Relaxed crystal structures

Ba2InNbO6 (Fm-3m), relaxed in PBEsol:
{"group": "Fm-3m", "cell": {"a": 8.268}, "sites": [["Ba", "8c", 0.25, 0.25, 0.25], ["In", "4a", 0, 0, 0], ["Nb", "4b", 0.5, 0.5, 0.5], ["O", "24e", 0.2602, 0, 0]]}

InTiTaO6 (P42nm), relaxed in r2SCAN:
{"group": "P4_2nm", "cell": {"a": 4.744, "c": 9.295}, "sites": [["In", "2a", 0, 0, 0], ["Ta", "2a", 0, 0, 0.3334], ["Ti", "2a", 0, 0, 0.6676], ["O", "4c", 0.3166, 0.3166, 1.0025], ["O", "4c", 0.296, 0.296, 0.3206], ["O", "4c", 0.2928, 0.2928, 0.6816]]}

InTiNbO6 (P42), relaxed in r2SCAN:
{"group": "P4_2", "cell": {"a": 6.732, "c": 9.307}, "sites": [["In", "4d", 0.2447, 0.2475, 0], ["Ti", "4d", 0.2307, 0.234, 0.3322], ["Nb", "4d", 0.2639, 0.7305, 0.1666], ["O", "4d", 0.0439, 0.2511, 0.8178], ["O", "4d", 0.0456, 0.2508, 0.181], ["O", "4d", 0.0673, 0.2456, 0.496], ["O", "4d", 0.2509, 0.548, 0.6767], ["O", "4d", 0.2485, 0.5652, 0.9986], ["O", "4d", 0.2511, 0.5439, 0.3205]]}

InTiTaO6 (P42), relaxed in r2SCAN:
{"group": "P4_2", "cell": {"a": 6.711, "c": 9.298}, "sites": [["In", "4d", 0.2492, 0.2496, 0], ["Ti", "4d", 0.2423, 0.2439, 0.3323], ["Ta", "4d", 0.2548, 0.7433, 0.1666], ["O", "4d", 0.0433, 0.25, 0.8181], ["O", "4d", 0.0457, 0.2497, 0.18], ["O", "4d", 0.067, 0.2486, 0.4971], ["O", "4d", 0.2497, 0.5465, 0.6787], ["O", "4d", 0.249, 0.5662, 0.998], ["O", "4d", 0.25, 0.5426, 0.3188]]}

InTiTaO6 (Pna21), relaxed in r2SCAN:
{"group": "Pna2_1", "cell": {"a": 5.08, "b": 5.719, "c": 14.242}, "sites": [["In", "4a", 0.254, 0.9334, 0], ["Ta", "4a", 0.7683, 0.0723, 0.173], ["Ti", "4a", 0.7365, 0.0833, 0.8411], ["O", "4a", 0.4512, 0.1521, 0.0997], ["O", "4a", 0.9105, 0.865, 0.0847], ["O", "4a", 0.5915, 0.8755, 0.2594], ["O", "4a", 0.0538, 0.1531, 0.9046], ["O", "4a", 0.6028, 0.8712, 0.9203], ["O", "4a", 0.9019, 0.874, 0.7459]]}

InTiTaO6 (P21/c), relaxed in r2SCAN:
{"group": "P2_1/n", "cell": {"a": 5.727, "b": 5.084, "c": 14.232, "beta": 90.39}, "sites": [["In", "4e", 0.1825, 0.2504, -0.0013], ["Ta", "4e", 0.3388, 0.7621, 0.1668], ["Ti", "4e", 0.683, 0.2691, 0.1655], ["O", "4e", 0.4071, 0.4451, 0.0963], ["O", "4e", 0.6026, 0.9515, 0.0988], ["O", "4e", 0.1227, 0.9037, 0.0809], ["O", "4e", 0.8859, 0.4043, 0.0835], ["O", "4e", 0.1291, 0.5943, 0.2557], ["O", "4e", 0.8731, 0.0973, 0.2574]]}
